Relaxed structures: Pnma GdScO3(001) on Fd-3m Mg2GeO4(110)

1 cell of GdScO3(001) on 1 of Mg2GeO4(110), with [100] along [1-10]; the film is strained by +3.9% and +1.3% in the plane and −1.8% along its normal. The learned potential PET-MAD placed the film on the substrate, for up to three pairs of terminations. DFT then relaxed up to 6 Å on each side of the interface, with the rest of the substrate held and the rest of the film rigid, and the same atoms of each slab alone.

The interface (14 Gd, 14 Ge, 28 Mg, 98 O and 14 Sc atoms), relaxed in r2SCAN+rVV10:
168
Lattice="5.813 0 0 0 8.2208 0 0 0 51.84" pbc="T T F"
O 2.907 1.043 6.697
Mg 2.905 7.395 6.724
O 2.904 5.51 6.785
Ge 2.905 2.056 8.078
Mg 1.589 5.014 8.099
Mg 4.221 5.012 8.098
O 1.411 7.191 8.1
O 4.403 7.188 8.099
O 1.477 3.071 8.182
O 4.332 3.071 8.184
Ge 0 8.011 8.569
Mg 5.812 3.098 9.476
O 5.811 5.191 9.504
O 2.906 0.982 9.611
Mg 2.905 7.173 9.608
O -0.001 1.071 9.687
O 2.906 5.163 9.656
Ge 5.811 6.112 11.046
O 1.418 7.195 11.021
O 4.393 7.195 11.021
Mg 1.488 1.073 11.078
Mg 4.324 1.074 11.078
O 1.438 3.105 11.072
O 4.374 3.105 11.071
Ge 2.906 4.101 11.063
O 0 1.03 12.514
O 2.907 1.026 12.514
Mg 0 3.083 12.517
O 0 5.136 12.52
O 2.907 5.14 12.52
Mg 2.907 7.193 12.517
Ge 0 0 13.97
Ge 2.907 2.055 13.97
O 1.45 3.085 13.97
O 4.362 3.085 13.97
Mg 1.453 5.138 13.97
Mg 4.36 5.138 13.97
O 1.456 7.191 13.97
O 4.357 7.191 13.97
O 0 1.03 15.426
O 2.907 1.026 15.426
Mg 0 3.083 15.423
O 0 5.136 15.42
O 2.907 5.14 15.42
Mg 2.907 7.193 15.423
Mg 1.453 1.028 16.877
Mg 4.36 1.028 16.877
O 1.45 3.081 16.877
O 4.362 3.081 16.877
Ge 2.907 4.11 16.877
Ge 0 6.166 16.877
O 1.456 7.195 16.877
O 4.357 7.195 16.877
O 0 1.03 18.327
O 2.907 1.026 18.327
Mg 0 3.083 18.33
O 0 5.136 18.332
O 2.907 5.14 18.332
Mg 2.907 7.193 18.33
Ge 0 0 19.783
Ge 2.907 2.055 19.783
O 1.45 3.085 19.783
O 4.362 3.085 19.783
Mg 1.453 5.138 19.783
Mg 4.36 5.138 19.783
O 1.456 7.191 19.783
O 4.357 7.191 19.783
O 0 1.03 21.239
O 2.907 1.026 21.239
Mg 0 3.083 21.236
O 0 5.136 21.233
O 2.907 5.14 21.233
Mg 2.907 7.193 21.236
Mg 1.444 1.026 22.686
Mg 4.365 1.024 22.677
O 1.449 3.083 22.693
O 4.358 3.079 22.713
Ge 2.904 4.111 22.685
Ge 0.005 6.15 22.702
O 1.446 7.188 22.674
O 4.372 7.188 22.709
O 2.917 0.975 24.086
O 2.93 5.131 24.131
Mg 2.903 7.14 24.109
O 5.788 1.057 24.179
Mg 5.795 3.09 24.222
O 5.808 5.15 24.174
Ge 2.883 2.114 25.439
O 1.459 3.073 25.545
O 1.402 7.224 25.519
Mg 1.45 5.062 25.611
Ge 0.021 0.103 25.663
O 4.345 3.087 25.672
Mg 4.428 5.128 25.69
O 4.444 7.218 25.793
O 3.025 1.159 26.921
O 2.931 5.292 26.909
Mg 2.786 7.326 26.859
O 0.056 0.909 27.278
O 0.005 4.904 27.384
Gd 4.545 2.913 28.087
O 1.665 7.174 28.414
Sc 1.864 4.998 28.548
Sc 1.843 1.04 28.609
Gd 5.269 6.956 28.709
O 2.273 3.017 29.049
O 3.698 0.39 29.447
O 3.605 5.614 29.594
O 0.682 5.565 30.191
O 0.781 0.587 30.256
O 5.12 2.995 30.297
Gd 2.266 7.12 30.934
Sc 4.752 0.959 31.122
Sc 4.735 4.986 31.144
Gd 1.45 2.965 31.3
O 4.476 7.116 31.776
O 3.026 1.511 32.188
O 3.025 4.421 32.215
O 0.108 1.536 32.749
O 0.109 4.419 32.748
O 1.536 7.088 33.121
Gd 4.367 2.978 33.657
Sc 1.836 0.922 33.81
Sc 1.837 5.034 33.811
Gd 5.119 7.088 33.965
O 2.136 2.978 34.5
O 3.563 0.308 34.873
O 3.562 5.648 34.873
O 0.657 0.308 35.424
O 0.656 5.649 35.423
O 5.044 2.978 35.797
Gd 2.212 7.088 36.332
Sc 4.743 0.921 36.486
Sc 4.742 5.035 36.486
Gd 1.459 2.978 36.64
O 4.443 7.088 37.175
O 3.016 1.537 37.548
O 3.014 4.418 37.549
O 0.108 1.536 38.099
O 0.109 4.419 38.099
O 1.536 7.088 38.472
Gd 4.367 2.978 39.007
Sc 1.836 0.922 39.16
Sc 1.837 5.034 39.161
Gd 5.119 7.088 39.316
O 2.136 2.978 39.85
O 3.563 0.308 40.223
O 3.562 5.648 40.223
O 0.658 0.295 40.761
O 0.658 5.665 40.76
O 5.067 2.979 41.119
Gd 2.216 7.091 41.661
Sc 4.765 0.94 41.812
Sc 4.767 5.013 41.81
Gd 1.438 2.973 42.015
O 4.378 7.089 42.487
O 2.957 1.433 42.731
O 2.962 4.51 42.732
O 0.143 1.52 43.413
O 0.148 4.433 43.41
O 1.446 7.087 44.133
Gd 4.409 2.981 44.373
Sc 2.063 4.986 44.446
Sc 2.062 0.968 44.453
Gd 4.932 7.089 44.544
O 2.196 2.977 44.899
O 3.91 0.693 45.202
O 3.913 5.257 45.198

The strained slab of Pnma GdScO3(001) alone (14 Gd, 42 O and 14 Sc atoms), relaxed in r2SCAN+rVV10:
70
Lattice="5.813 0 0 0 8.2208 0 0 0 30.72" pbc="T T F"
O 5.605 1.125 6.6
O 5.605 4.807 6.6
O 1.513 7.077 6.974
Gd 4.55 2.966 7.264
Sc 1.628 0.874 7.385
Sc 1.628 5.059 7.384
Gd 5.082 7.077 7.411
O 2.2 2.966 7.69
O 3.531 0.353 8.392
O 3.532 5.579 8.391
O 0.729 0.445 9.106
O 0.729 5.486 9.106
O 5.069 2.966 9.35
Gd 2.229 7.076 9.82
Sc 4.718 0.895 10.019
Sc 4.718 5.038 10.019
Gd 1.457 2.967 10.149
O 4.449 7.077 10.664
O 3.01 1.508 11.073
O 3.01 4.425 11.073
O 0.105 1.525 11.623
O 0.105 4.407 11.622
O 1.532 7.077 11.995
Gd 4.363 2.967 12.531
Sc 1.832 0.911 12.684
Sc 1.833 5.022 12.684
Gd 5.116 7.077 12.839
O 2.133 2.966 13.373
O 3.56 0.297 13.747
O 3.559 5.636 13.747
O 0.653 0.296 14.297
O 0.652 5.638 14.297
O 5.04 2.966 14.671
Gd 2.208 7.077 15.205
Sc 4.739 0.909 15.36
Sc 4.739 5.023 15.36
Gd 1.456 2.966 15.514
O 4.439 7.077 16.049
O 3.013 1.525 16.422
O 3.011 4.407 16.422
O 0.105 1.525 16.973
O 0.105 4.407 16.972
O 1.532 7.077 17.345
Gd 4.363 2.967 17.881
Sc 1.832 0.911 18.034
Sc 1.833 5.022 18.035
Gd 5.116 7.077 18.19
O 2.133 2.966 18.724
O 3.56 0.297 19.097
O 3.559 5.636 19.097
O 0.655 0.283 19.634
O 0.654 5.654 19.634
O 5.063 2.967 19.993
Gd 2.212 7.08 20.535
Sc 4.762 0.928 20.686
Sc 4.763 5.002 20.683
Gd 1.435 2.962 20.888
O 4.375 7.078 21.361
O 2.953 1.422 21.605
O 2.958 4.499 21.605
O 0.139 1.509 22.287
O 0.145 4.422 22.284
O 1.442 7.076 23.006
Gd 4.405 2.97 23.247
Sc 2.059 0.956 23.326
Sc 2.059 4.975 23.32
Gd 4.928 7.077 23.418
O 2.192 2.965 23.773
O 3.906 0.681 24.076
O 3.909 5.246 24.072

The interface (14 Gd, 14 Ge, 28 Mg, 98 O and 14 Sc atoms), relaxed in r2SCAN+rVV10:
168
Lattice="5.813 0 0 0 8.2208 0 0 0 53.76" pbc="T T F"
O 5.524 0.49 7.22
Mg 3.732 8.115 7.292
O 2.497 1.212 7.553
O 1.515 7.002 8.819
O 4.389 6.987 8.803
Ge 0.138 8.104 8.754
Ge 2.799 2.208 8.893
O 4.234 3.234 8.889
O 1.434 3.309 8.945
Mg 4.329 5.1 9.231
Mg 1.44 5.15 9.288
O 0.042 0.932 10.228
Mg 5.754 2.958 10.177
O 2.915 1.078 10.347
Mg 2.935 7.283 10.267
O 5.776 5.124 10.49
O 2.908 5.2 10.519
Mg 1.46 1.031 11.787
Mg 4.362 1.029 11.792
O 1.438 3.066 11.82
O 4.372 3.061 11.813
O 1.457 7.21 11.813
O 4.354 7.224 11.816
Ge 2.903 4.057 11.88
Ge 5.807 6.214 11.883
O 0 1.03 13.278
O 2.907 1.026 13.278
Mg 0 3.083 13.281
O 0 5.136 13.284
O 2.907 5.14 13.284
Mg 2.907 7.193 13.281
Ge 0 0 14.734
Ge 2.907 2.055 14.734
O 1.45 3.085 14.734
O 4.362 3.085 14.734
Mg 1.453 5.138 14.734
Mg 4.36 5.138 14.734
O 1.456 7.191 14.734
O 4.357 7.191 14.734
O 0 1.03 16.19
O 2.907 1.026 16.19
Mg 0 3.083 16.187
O 0 5.136 16.184
O 2.907 5.14 16.184
Mg 2.907 7.193 16.187
Mg 1.453 1.028 17.64
Mg 4.36 1.028 17.64
O 1.45 3.081 17.64
O 4.362 3.081 17.64
Ge 2.907 4.11 17.64
Ge 0 6.166 17.64
O 1.456 7.195 17.64
O 4.357 7.195 17.64
O 0 1.03 19.091
O 2.907 1.026 19.091
Mg 0 3.083 19.094
O 0 5.136 19.096
O 2.907 5.14 19.096
Mg 2.907 7.193 19.094
Ge 0 0 20.547
Ge 2.907 2.055 20.547
O 1.45 3.085 20.547
O 4.362 3.085 20.547
Mg 1.453 5.138 20.547
Mg 4.36 5.138 20.547
O 1.456 7.191 20.547
O 4.357 7.191 20.547
O 0 1.03 22.003
O 2.907 1.026 22.003
Mg 0 3.083 22
O 0 5.136 21.997
O 2.907 5.14 21.997
Mg 2.907 7.193 22
O 1.431 3.047 23.441
Ge 2.872 4.077 23.42
Ge 0.023 6.188 23.421
O 1.453 7.237 23.437
O 4.37 7.197 23.448
Mg 1.468 1.039 23.481
Mg 4.372 1.033 23.493
O 4.364 3.095 23.503
O 2.811 5.161 24.814
O 0.114 5.168 24.87
Mg 2.853 7.194 24.89
O 0.016 0.965 25.041
O 2.951 1.065 24.969
Mg 0.087 3.037 25.052
Mg 4.344 5.099 25.904
O 4.33 6.967 26.24
Ge 2.98 2.268 26.339
O 1.553 3.233 26.303
O 4.429 3.294 26.421
O 1.568 7.169 26.443
Ge 0.014 8.027 26.401
Mg 1.41 5.146 26.594
Mg 3.282 7.816 27.736
O 3.047 1.46 27.841
O 5.341 0.08 28.024
O 1.239 5.132 28.597
O 0.858 1.9 29.464
O 2.586 7.578 29.504
Gd 5.633 3.683 29.729
Sc 2.755 1.603 29.909
Sc 2.762 5.567 29.95
Gd 0.317 7.888 30.007
O 3.299 3.571 30.372
O 4.727 6.064 30.714
O 4.504 0.919 31.018
O 1.818 5.958 31.598
O 1.765 0.954 31.671
O 0.295 3.587 31.874
Gd 3.255 7.657 32.359
Sc 5.768 1.544 32.534
Sc 5.77 5.629 32.526
Gd 2.499 3.585 32.686
O 5.494 7.653 33.165
O 4.071 2.148 33.633
O 4.041 5.083 33.57
O 1.141 2.152 34.146
O 1.141 5.035 34.145
O 2.568 7.704 34.518
Gd 5.399 3.594 35.054
Sc 2.868 1.538 35.207
Sc 2.869 5.649 35.207
Gd 0.339 7.704 35.362
O 3.169 3.594 35.896
O 4.596 0.924 36.27
O 4.595 6.263 36.27
O 1.689 0.923 36.82
O 1.688 6.265 36.82
O 0.263 3.594 37.194
Gd 3.244 7.704 37.728
Sc 5.775 1.537 37.883
Sc 5.775 5.65 37.883
Gd 2.491 3.594 38.037
O 5.475 7.704 38.571
O 4.048 2.152 38.944
O 4.046 5.034 38.945
O 1.141 2.152 39.496
O 1.141 5.035 39.495
O 2.568 7.704 39.868
Gd 5.399 3.594 40.404
Sc 2.868 1.538 40.557
Sc 2.869 5.649 40.557
Gd 0.339 7.704 40.712
O 3.169 3.594 41.246
O 4.596 0.924 41.62
O 4.595 6.263 41.62
O 1.691 0.911 42.157
O 1.69 6.281 42.157
O 0.286 3.595 42.515
Gd 3.248 7.707 43.058
Sc 5.798 1.556 43.208
Sc 5.799 5.629 43.206
Gd 2.47 3.589 43.411
O 5.411 7.705 43.884
O 3.989 2.049 44.128
O 3.994 5.126 44.128
O 1.175 2.136 44.809
O 1.181 5.049 44.807
O 2.478 7.703 45.529
Sc 3.095 1.584 45.849
Gd 5.441 3.597 45.77
Sc 3.095 5.602 45.843
Gd 0.151 7.705 45.94
O 3.228 3.592 46.296
O 4.942 1.308 46.599
O 4.945 5.873 46.594
